Relaxed structures: Pm-3m PbTiO3(100) on I-4 Cu2ZnSnSe4(100)

4 cells of PbTiO3(100) on 1 of Cu2ZnSnSe4(100), with [011] along [010]; the film is strained by +2.2% and +1.9% in the plane and −1.3% along its normal. The learned potential PET-MAD placed the film on the substrate, for up to three pairs of terminations. DFT then relaxed up to 6 Å on each side of the interface, with the rest of the substrate held and the rest of the film rigid, and the same atoms of each slab alone.

The interface (16 Cu, 60 O, 20 Pb, 32 Se, 8 Sn, 20 Ti and 8 Zn atoms), relaxed in r2SCAN+rVV10:
164
Lattice="5.6784 0 0 0 11.3305 0 0 0 56" pbc="T T F"
Se 0.955 10.595 6.691
Se 4.841 0.908 6.818
Sn 0.591 3.031 7.901
Zn 2.81 0.097 8.202
Cu 0.47 9.152 8.421
Cu 2.75 5.533 9.064
Se 1.232 7.155 9.486
Se 4.369 4.069 9.597
Se 4.255 9.961 9.573
Se 1.506 1.418 9.77
Zn 5.605 5.606 11.016
Cu 5.67 11.322 10.985
Cu 2.875 2.86 11.062
Sn 2.828 8.493 11.073
Se 4.205 1.359 12.365
Se 1.518 4.307 12.41
Se 1.321 9.972 12.516
Se 4.312 7.024 12.561
Zn 2.839 0 13.883
Sn 0 2.833 13.883
Cu 2.839 5.665 13.883
Cu 0 8.498 13.883
Se 1.366 7.024 15.204
Se 4.357 9.972 15.249
Se 1.473 1.359 15.4
Se 4.161 4.307 15.356
Cu 0 0 16.722
Cu 2.839 2.833 16.722
Zn 0 5.665 16.722
Sn 2.839 8.498 16.722
Se 4.205 1.359 18.043
Se 1.518 4.307 18.088
Se 4.312 7.024 18.239
Se 1.321 9.972 18.195
Zn 2.839 0 19.561
Sn 0 2.833 19.561
Cu 2.839 5.665 19.561
Cu 0 8.498 19.561
Se 1.366 7.024 20.883
Se 4.357 9.972 20.927
Se 4.161 4.307 21.034
Se 1.473 1.359 21.079
Cu 0 0 22.4
Cu 2.839 2.833 22.4
Zn 0 5.665 22.4
Sn 2.839 8.498 22.4
Se 4.205 1.359 23.722
Se 1.518 4.307 23.767
Se 4.288 7.025 23.9
Se 1.348 10.028 23.882
Sn 0.045 2.781 25.22
Cu 5.593 8.604 25.167
Cu 2.811 5.705 25.27
Zn 2.951 11.298 25.295
Se 1.264 7.131 26.433
Se 4.227 4.291 26.638
Se 4.176 9.777 26.728
Se 1.571 1.385 26.859
Cu 0.328 10.886 27.536
Cu 2.425 3.356 27.804
Zn 5.589 5.839 27.962
Sn 2.117 8.847 28.255
Se 1.785 4.923 29.331
Se 3.544 6.674 29.281
O 5.441 3.039 31.811
O 2.594 8.733 31.838
O 5.448 8.715 31.804
O 2.596 0.236 31.888
O 5.437 0.202 31.855
O 2.613 3.035 31.922
Ti 3.78 1.64 32.021
Ti 0.896 4.453 32.012
O 5.402 5.852 31.964
Ti 3.754 7.332 32.02
Ti 0.919 10.122 32.001
O 2.555 5.943 32.123
Pb 0.893 1.63 33.646
Pb 3.673 4.489 33.735
Pb 0.866 7.279 33.693
Pb 3.695 10.152 33.693
O 4.04 1.63 33.821
O 1.141 4.375 33.837
O 4.056 7.418 33.84
O 1.144 10.108 33.808
O 2.57 5.895 35.743
O 2.567 0.219 35.771
O 5.402 0.214 35.798
Ti 3.767 1.635 35.82
O 2.558 3.036 35.804
O 5.386 3.048 35.833
Ti 0.907 4.451 35.811
O 5.404 5.877 35.777
Ti 3.761 7.322 35.807
O 2.552 8.721 35.807
O 5.393 8.733 35.841
Ti 0.915 10.132 35.821
Pb 1.069 1.635 37.719
O 3.908 1.635 37.719
O 1.069 4.468 37.719
Pb 3.908 4.468 37.719
Pb 1.069 7.301 37.719
O 3.908 7.301 37.719
O 1.069 10.133 37.719
Pb 3.908 10.133 37.719
O 2.488 0.219 39.658
O 5.328 0.219 39.658
Ti 3.908 1.635 39.658
O 2.488 3.052 39.658
O 5.328 3.052 39.658
Ti 1.069 4.468 39.658
O 2.488 5.884 39.658
O 5.328 5.884 39.658
Ti 3.908 7.301 39.658
O 2.488 8.717 39.658
O 5.328 8.717 39.658
Ti 1.069 10.133 39.658
Pb 1.069 1.635 41.597
O 3.908 1.635 41.597
O 1.069 4.468 41.597
Pb 3.908 4.468 41.597
Pb 1.069 7.301 41.597
O 3.908 7.301 41.597
O 1.069 10.133 41.597
Pb 3.908 10.133 41.597
O 2.488 0.219 43.536
O 5.328 0.219 43.536
Ti 3.908 1.635 43.536
O 2.488 3.052 43.536
O 5.328 3.052 43.536
Ti 1.069 4.468 43.536
O 2.488 5.884 43.536
O 5.328 5.884 43.536
Ti 3.908 7.301 43.536
O 2.488 8.717 43.536
O 5.328 8.717 43.536
Ti 1.069 10.133 43.536
Pb 1.342 1.639 45.423
Pb 4.181 4.472 45.423
Pb 1.342 7.304 45.423
Pb 4.181 10.137 45.423
O 3.799 1.633 45.471
O 0.959 4.466 45.471
O 3.799 7.299 45.471
O 0.959 10.131 45.471
O 5.214 0.167 47.442
O 2.376 0.269 47.442
O 2.375 2.999 47.442
O 5.215 3.102 47.442
O 5.214 5.832 47.442
O 2.376 5.934 47.442
O 2.375 8.665 47.442
O 5.215 8.767 47.442
Ti 4.077 1.635 47.474
Ti 1.238 4.467 47.474
Ti 4.077 7.3 47.474
Ti 1.238 10.133 47.474
Pb 1.527 1.635 49.251
O 3.776 1.635 49.312
O 0.936 4.467 49.312
Pb 4.366 4.467 49.251
Pb 1.527 7.3 49.251
O 3.776 7.3 49.312
O 0.936 10.132 49.312
Pb 4.366 10.133 49.251

The strained slab of Pm-3m PbTiO3(100) alone (60 O, 20 Pb and 20 Ti atoms), relaxed in r2SCAN+rVV10:
100
Lattice="5.6784 0 0 0 11.3305 0 0 0 30.72" pbc="T T F"
O 2.614 0.209 6.63
O 5.46 5.903 6.63
O 5.422 0.241 6.719
O 2.495 3.042 6.656
O 5.333 3.071 6.66
O 2.59 5.872 6.721
O 2.672 8.654 6.703
O 5.511 8.789 6.701
Ti 3.72 1.72 6.819
Ti 0.883 4.39 6.818
Ti 3.818 7.184 6.812
Ti 0.974 10.262 6.812
Pb 0.965 7.353 8.252
Pb 3.8 10.091 8.256
O 3.947 1.674 8.614
O 1.112 4.437 8.615
O 4.04 7.25 8.623
O 1.197 10.193 8.623
Pb 0.816 1.632 8.677
Pb 3.657 4.484 8.671
O 5.397 0.239 10.57
O 2.52 0.252 10.635
Ti 3.741 1.604 10.626
O 2.561 3.058 10.579
O 5.401 3.054 10.577
Ti 0.903 4.511 10.625
O 2.559 5.874 10.57
O 5.36 5.861 10.636
Ti 3.758 7.338 10.601
O 2.531 8.706 10.609
O 5.37 8.738 10.611
Ti 0.918 10.105 10.601
Pb 1.056 1.641 12.517
O 3.895 1.641 12.517
O 1.056 4.473 12.517
Pb 3.895 4.473 12.517
Pb 1.056 7.306 12.517
O 3.895 7.306 12.517
O 1.056 10.139 12.517
Pb 3.895 10.139 12.517
O 2.475 0.224 14.456
O 5.314 0.224 14.456
Ti 3.895 1.641 14.456
O 2.475 3.057 14.456
O 5.314 3.057 14.456
Ti 1.056 4.473 14.456
O 2.475 5.89 14.456
O 5.314 5.89 14.456
Ti 3.895 7.306 14.456
O 2.475 8.722 14.456
O 5.314 8.722 14.456
Ti 1.056 10.139 14.456
Pb 1.056 1.641 16.395
O 3.895 1.641 16.395
O 1.056 4.473 16.395
Pb 3.895 4.473 16.395
Pb 1.056 7.306 16.395
O 3.895 7.306 16.395
O 1.056 10.139 16.395
Pb 3.895 10.139 16.395
O 2.475 0.224 18.334
O 5.314 0.224 18.334
Ti 3.895 1.641 18.334
O 2.475 3.057 18.334
O 5.314 3.057 18.334
Ti 1.056 4.473 18.334
O 2.475 5.89 18.334
O 5.314 5.89 18.334
Ti 3.895 7.306 18.334
O 2.475 8.722 18.334
O 5.314 8.722 18.334
Ti 1.056 10.139 18.334
Pb 1.329 1.644 20.22
Pb 4.168 4.477 20.22
Pb 1.329 7.309 20.22
Pb 4.168 10.142 20.22
O 3.785 1.639 20.268
O 0.946 4.471 20.268
O 3.785 7.304 20.268
O 0.946 10.137 20.268
O 5.201 0.172 22.24
O 2.363 0.274 22.24
O 2.362 3.004 22.24
O 5.202 3.107 22.24
O 5.201 5.837 22.24
O 2.363 5.939 22.24
O 2.362 8.67 22.24
O 5.202 8.772 22.24
Ti 4.064 1.64 22.271
Ti 1.224 4.473 22.271
Ti 4.064 7.305 22.271
Ti 1.224 10.138 22.271
Pb 1.514 1.64 24.048
Pb 4.353 4.473 24.048
Pb 1.514 7.305 24.048
Pb 4.353 10.138 24.048
O 3.763 1.64 24.11
O 0.923 4.472 24.11
O 3.763 7.305 24.11
O 0.923 10.138 24.11

The interface (16 Cu, 60 O, 20 Pb, 32 Se, 8 Sn, 20 Ti and 8 Zn atoms), relaxed in r2SCAN+rVV10:
164
Lattice="5.6784 0 0 0 11.3305 0 0 0 57.6" pbc="T T F"
Se 1.311 4.441 7.214
Se 4.395 1.289 7.292
Sn 0.035 2.936 8.677
Cu 2.566 5.009 9.004
Zn 3.072 0.709 9.062
Cu 0.001 8.505 9.914
Se 1.52 6.89 10.21
Se 4.139 10.083 10.255
Se 1.338 1.431 10.446
Se 4.228 4.235 10.414
Cu 2.819 2.809 11.748
Cu 5.63 11.252 11.749
Zn 5.675 5.664 11.755
Sn 2.82 8.485 11.79
Se 4.205 1.359 13.096
Se 1.518 4.307 13.141
Se 1.321 9.972 13.248
Se 4.312 7.024 13.292
Zn 2.839 0 14.614
Sn 0 2.833 14.614
Cu 2.839 5.665 14.614
Cu 0 8.498 14.614
Se 1.366 7.024 15.935
Se 4.357 9.972 15.98
Se 1.473 1.359 16.132
Se 4.161 4.307 16.087
Cu 0 0 17.453
Cu 2.839 2.833 17.453
Zn 0 5.665 17.453
Sn 2.839 8.498 17.453
Se 4.205 1.359 18.775
Se 1.518 4.307 18.82
Se 1.321 9.972 18.926
Se 4.312 7.024 18.971
Zn 2.839 0 20.292
Sn 0 2.833 20.292
Cu 2.839 5.665 20.292
Cu 0 8.498 20.292
Se 1.366 7.024 21.614
Se 4.357 9.972 21.659
Se 1.473 1.359 21.81
Se 4.161 4.307 21.765
Cu 0 0 23.132
Cu 2.839 2.833 23.132
Zn 0 5.665 23.132
Sn 2.839 8.498 23.132
Se 4.205 1.359 24.453
Se 1.518 4.307 24.498
Se 4.295 6.996 24.65
Se 1.328 9.975 24.605
Sn 0.03 2.811 25.935
Zn 2.833 0.017 26.017
Cu 2.866 5.584 26.026
Cu 0.037 8.443 25.951
Se 1.474 7.104 27.325
Se 4.275 9.826 27.292
Se 1.27 1.22 27.545
Se 4.362 4.376 27.483
Cu 2.802 2.821 27.875
Zn 5.435 6.316 28.696
Cu 0.17 10.586 28.758
Sn 2.795 8.606 29.085
Se 1.791 10.513 30.328
Se 3.887 6.707 30.367
O 2.937 2.901 32.937
O 0.095 2.954 32.906
O 0.151 5.775 32.927
O 0.2 8.603 32.938
O 3.031 8.59 32.949
O 3.011 0.079 33.029
O 0.15 0.152 33.005
O 2.965 5.69 33.047
Ti 4.628 1.521 33.106
Ti 1.762 4.305 33.107
Ti 4.716 7.236 33.055
Ti 1.855 9.957 33.072
Pb 1.845 1.454 34.726
Pb 4.647 4.387 34.672
Pb 1.93 7.129 34.817
Pb 4.75 10.039 34.817
O 4.413 1.566 34.905
O 1.523 4.293 34.903
O 4.43 7.199 34.879
O 1.557 9.979 34.894
O 0.161 0.094 36.84
O 3.01 0.086 36.846
O 2.998 5.757 36.823
Ti 4.655 1.534 36.893
O 0.192 2.915 36.914
O 3.027 2.937 36.889
Ti 1.805 4.317 36.89
O 0.175 5.766 36.868
Ti 4.665 7.171 36.882
O 0.177 8.588 36.878
O 3.018 8.593 36.863
Ti 1.82 10.003 36.883
Pb 1.668 1.508 38.789
O 4.507 1.508 38.789
O 1.668 4.341 38.789
Pb 4.507 4.341 38.789
Pb 1.668 7.174 38.789
O 4.507 7.174 38.789
O 1.668 10.006 38.789
Pb 4.507 10.006 38.789
O 0.248 0.092 40.728
O 3.087 0.092 40.728
Ti 4.507 1.508 40.728
O 0.248 2.925 40.728
O 3.087 2.925 40.728
Ti 1.668 4.341 40.728
O 0.248 5.757 40.728
O 3.087 5.757 40.728
Ti 4.507 7.174 40.728
O 0.248 8.59 40.728
O 3.087 8.59 40.728
Ti 1.668 10.006 40.728
Pb 1.668 1.508 42.667
O 4.507 1.508 42.667
O 1.668 4.341 42.667
Pb 4.507 4.341 42.667
Pb 1.668 7.174 42.667
O 4.507 7.174 42.667
O 1.668 10.006 42.667
Pb 4.507 10.006 42.667
O 0.248 0.092 44.606
O 3.087 0.092 44.606
Ti 4.507 1.508 44.606
O 0.248 2.925 44.606
O 3.087 2.925 44.606
Ti 1.668 4.341 44.606
O 0.248 5.757 44.606
O 3.087 5.757 44.606
Ti 4.507 7.174 44.606
O 0.248 8.59 44.606
O 3.087 8.59 44.606
Ti 1.668 10.006 44.606
Pb 1.941 1.512 46.493
O 4.397 1.506 46.541
O 1.558 4.339 46.541
Pb 4.78 4.345 46.493
Pb 1.941 7.177 46.493
O 4.397 7.172 46.541
O 1.558 10.004 46.541
Pb 4.78 10.01 46.493
O 0.135 0.04 48.512
O 2.975 0.142 48.512
Ti 4.676 1.508 48.544
O 2.974 2.872 48.512
O 0.136 2.974 48.512
Ti 1.837 4.34 48.544
O 0.135 5.705 48.512
O 2.975 5.807 48.512
Ti 4.676 7.173 48.544
O 2.974 8.537 48.512
O 0.136 8.64 48.512
Ti 1.837 10.005 48.544
Pb 2.126 1.508 50.321
Pb 4.965 4.34 50.321
Pb 2.126 7.173 50.321
Pb 4.965 10.005 50.321
O 4.375 1.507 50.382
O 1.535 4.34 50.382
O 4.375 7.173 50.382
O 1.535 10.005 50.382

The interface (16 Cu, 60 O, 20 Pb, 32 Se, 8 Sn, 20 Ti and 8 Zn atoms), relaxed in r2SCAN+rVV10:
164
Lattice="5.6784 0 0 0 11.3305 0 0 0 56" pbc="T T F"
Se 0.955 10.595 6.622
Se 4.841 0.908 6.75
Sn 0.591 3.031 7.833
Zn 2.81 0.097 8.134
Cu 0.47 9.152 8.353
Cu 2.75 5.533 8.995
Se 1.232 7.155 9.418
Se 4.369 4.069 9.528
Se 4.255 9.961 9.505
Se 1.506 1.418 9.702
Zn 5.605 5.606 10.947
Cu 5.67 11.322 10.917
Cu 2.875 2.86 10.994
Sn 2.828 8.493 11.005
Se 4.205 1.359 12.297
Se 1.518 4.307 12.342
Se 1.321 9.972 12.448
Se 4.312 7.024 12.493
Zn 2.839 0 13.815
Sn 0 2.833 13.815
Cu 2.839 5.665 13.815
Cu 0 8.498 13.815
Se 1.366 7.024 15.136
Se 4.357 9.972 15.181
Se 1.473 1.359 15.332
Se 4.161 4.307 15.287
Cu 0 0 16.654
Cu 2.839 2.833 16.654
Zn 0 5.665 16.654
Sn 2.839 8.498 16.654
Se 4.205 1.359 17.975
Se 1.518 4.307 18.02
Se 1.321 9.972 18.127
Se 4.312 7.024 18.171
Zn 2.839 0 19.493
Sn 0 2.833 19.493
Cu 2.839 5.665 19.493
Cu 0 8.498 19.493
Se 1.366 7.024 20.814
Se 4.357 9.972 20.859
Se 1.473 1.359 21.011
Se 4.161 4.307 20.966
Cu 0 0 22.332
Cu 2.839 2.833 22.332
Zn 0 5.665 22.332
Sn 2.839 8.498 22.332
Se 4.205 1.359 23.654
Se 1.518 4.307 23.698
Se 4.315 7.03 23.837
Se 1.337 9.989 23.801
Sn 5.66 2.825 25.216
Cu 2.848 5.686 25.166
Cu 0.009 8.517 25.169
Zn 2.934 11.309 25.188
Se 1.341 7.022 26.407
Se 4.301 9.88 26.545
Se 4.097 4.315 26.642
Se 1.516 1.293 26.715
Cu 0.623 10.589 27.526
Cu 2.319 3.266 27.741
Zn 5.55 5.879 28.035
Sn 2.395 8.79 28.113
Se 1.227 4.401 29.324
Se 3.993 7.189 29.316
Pb 2.365 5.631 31.882
Pb 2.32 0.027 31.962
O 0.034 0.292 31.957
Pb 5.148 2.863 32.022
O 2.866 3.211 31.977
O 0.063 6.02 31.986
Pb 5.142 8.528 31.959
O 2.813 8.926 31.966
Ti 5.421 0.194 33.814
O 4.137 1.623 33.801
O 1.264 1.798 33.844
Ti 2.563 3.052 33.834
O 4.379 4.383 33.846
Ti 5.437 5.884 33.803
O 4.136 7.314 33.805
Ti 2.574 8.704 33.815
O 1.501 4.654 33.871
O 1.263 7.475 33.909
O 4.342 10.066 33.875
O 1.517 10.357 33.869
Pb 2.509 0.177 35.844
O 5.668 0.293 35.807
Pb 5.345 3.042 35.833
O 2.838 3.133 35.802
Pb 2.494 5.875 35.83
O 5.662 5.954 35.81
Pb 5.345 8.693 35.823
O 2.826 8.81 35.81
Ti 5.571 0.269 37.736
O 1.312 1.685 37.736
O 4.152 1.685 37.736
Ti 2.732 3.102 37.736
O 1.312 4.518 37.736
O 4.152 4.518 37.736
Ti 5.571 5.934 37.736
O 1.312 7.351 37.736
O 4.152 7.351 37.736
Ti 2.732 8.767 37.736
O 1.312 10.183 37.736
O 4.152 10.183 37.736
Pb 2.732 0.269 39.675
O 5.571 0.269 39.675
O 2.732 3.102 39.675
Pb 5.571 3.102 39.675
Pb 2.732 5.934 39.675
O 5.571 5.934 39.675
O 2.732 8.767 39.675
Pb 5.571 8.767 39.675
Ti 5.571 0.269 41.614
O 1.312 1.685 41.614
O 4.152 1.685 41.614
Ti 2.732 3.102 41.614
O 1.312 4.518 41.614
O 4.152 4.518 41.614
Ti 5.571 5.934 41.614
O 1.312 7.351 41.614
O 4.152 7.351 41.614
Ti 2.732 8.767 41.614
O 1.312 10.183 41.614
O 4.152 10.183 41.614
Pb 2.732 0.269 43.553
O 5.571 0.269 43.553
O 2.732 3.102 43.553
Pb 5.571 3.102 43.553
Pb 2.732 5.934 43.553
O 5.571 5.934 43.553
O 2.732 8.767 43.553
Pb 5.571 8.767 43.553
Ti 5.421 0.274 45.452
O 1.388 1.683 45.469
O 4.224 1.674 45.467
Ti 2.581 3.106 45.452
O 1.385 4.507 45.467
O 4.228 4.516 45.469
Ti 5.421 5.939 45.452
O 1.388 7.348 45.469
O 4.224 7.339 45.467
Ti 2.581 8.772 45.452
O 1.385 10.172 45.467
O 4.228 10.181 45.469
O 5.67 0.261 47.444
O 2.83 3.094 47.444
O 5.67 5.926 47.444
O 2.83 8.759 47.444
Pb 2.512 0.291 47.593
Pb 5.351 3.123 47.593
Pb 2.512 5.956 47.593
Pb 5.351 8.789 47.593
Ti 5.417 0.277 49.246
Ti 2.578 3.11 49.246
Ti 5.417 5.942 49.246
Ti 2.578 8.775 49.246
O 1.406 1.693 49.376
O 4.245 1.67 49.379
O 1.406 4.503 49.379
O 4.246 4.526 49.376
O 4.245 7.335 49.379
O 1.406 7.358 49.376
O 1.406 10.168 49.379
O 4.246 10.191 49.376

The strained slab of Pm-3m PbTiO3(100) alone (60 O, 20 Pb and 20 Ti atoms), relaxed in r2SCAN+rVV10:
100
Lattice="5.6784 0 0 0 11.3305 0 0 0 30.72" pbc="T T F"
Pb 2.331 0.103 6.668
Pb 5.171 3.244 6.669
O 2.874 3.383 6.662
O 0.035 5.629 6.662
Pb 2.332 5.768 6.668
Pb 5.171 8.91 6.668
O 2.874 9.049 6.662
O 0.034 11.295 6.662
O 4.056 1.527 8.419
O 1.218 1.819 8.42
O 4.056 7.193 8.419
O 1.218 7.485 8.419
Ti 5.41 0.27 8.494
Ti 2.571 3.077 8.494
Ti 5.41 5.936 8.494
Ti 2.571 8.742 8.494
O 4.442 4.308 8.609
O 1.603 4.705 8.61
O 4.441 9.973 8.609
O 1.603 10.37 8.61
Pb 2.536 0.248 10.546
O 5.669 0.285 10.479
O 2.83 3.063 10.48
Pb 5.375 3.101 10.546
Pb 2.536 5.914 10.545
O 5.669 5.95 10.48
O 2.83 8.729 10.48
Pb 5.375 8.766 10.545
Ti 5.581 0.258 12.42
O 1.322 1.674 12.42
O 4.162 1.674 12.42
Ti 2.742 3.091 12.42
O 1.322 4.507 12.42
O 4.162 4.507 12.42
Ti 5.581 5.923 12.42
O 1.322 7.34 12.42
O 4.162 7.34 12.42
Ti 2.742 8.756 12.42
O 1.322 10.172 12.42
O 4.162 10.172 12.42
Pb 2.742 0.258 14.359
O 5.581 0.258 14.359
O 2.742 3.091 14.359
Pb 5.581 3.091 14.359
Pb 2.742 5.923 14.359
O 5.581 5.923 14.359
O 2.742 8.756 14.359
Pb 5.581 8.756 14.359
Ti 5.581 0.258 16.298
O 1.322 1.674 16.298
O 4.162 1.674 16.298
Ti 2.742 3.091 16.298
O 1.322 4.507 16.298
O 4.162 4.507 16.298
Ti 5.581 5.923 16.298
O 1.322 7.34 16.298
O 4.162 7.34 16.298
Ti 2.742 8.756 16.298
O 1.322 10.172 16.298
O 4.162 10.172 16.298
Pb 2.742 0.258 18.237
O 5.581 0.258 18.237
O 2.742 3.091 18.237
Pb 5.581 3.091 18.237
Pb 2.742 5.923 18.237
O 5.581 5.923 18.237
O 2.742 8.756 18.237
Pb 5.581 8.756 18.237
Ti 5.43 0.263 20.136
Ti 2.591 3.095 20.136
Ti 5.43 5.928 20.136
Ti 2.591 8.761 20.136
O 1.398 1.672 20.153
O 4.234 1.663 20.151
O 1.395 4.496 20.151
O 4.237 4.504 20.153
O 1.398 7.337 20.153
O 4.234 7.328 20.151
O 1.395 10.161 20.151
O 4.237 10.17 20.153
O 0.001 0.25 22.129
O 2.84 3.082 22.129
O 0.001 5.915 22.129
O 2.84 8.748 22.129
Pb 2.522 0.28 22.278
Pb 5.361 3.112 22.278
Pb 2.522 5.945 22.278
Pb 5.361 8.777 22.278
Ti 5.427 0.266 23.93
Ti 2.588 3.098 23.93
Ti 5.427 5.931 23.93
Ti 2.588 8.764 23.93
O 1.416 1.682 24.06
O 4.255 1.659 24.064
O 1.415 4.492 24.064
O 4.255 4.515 24.06
O 1.416 7.347 24.06
O 4.255 7.324 24.064
O 1.415 10.157 24.064
O 4.255 10.18 24.06
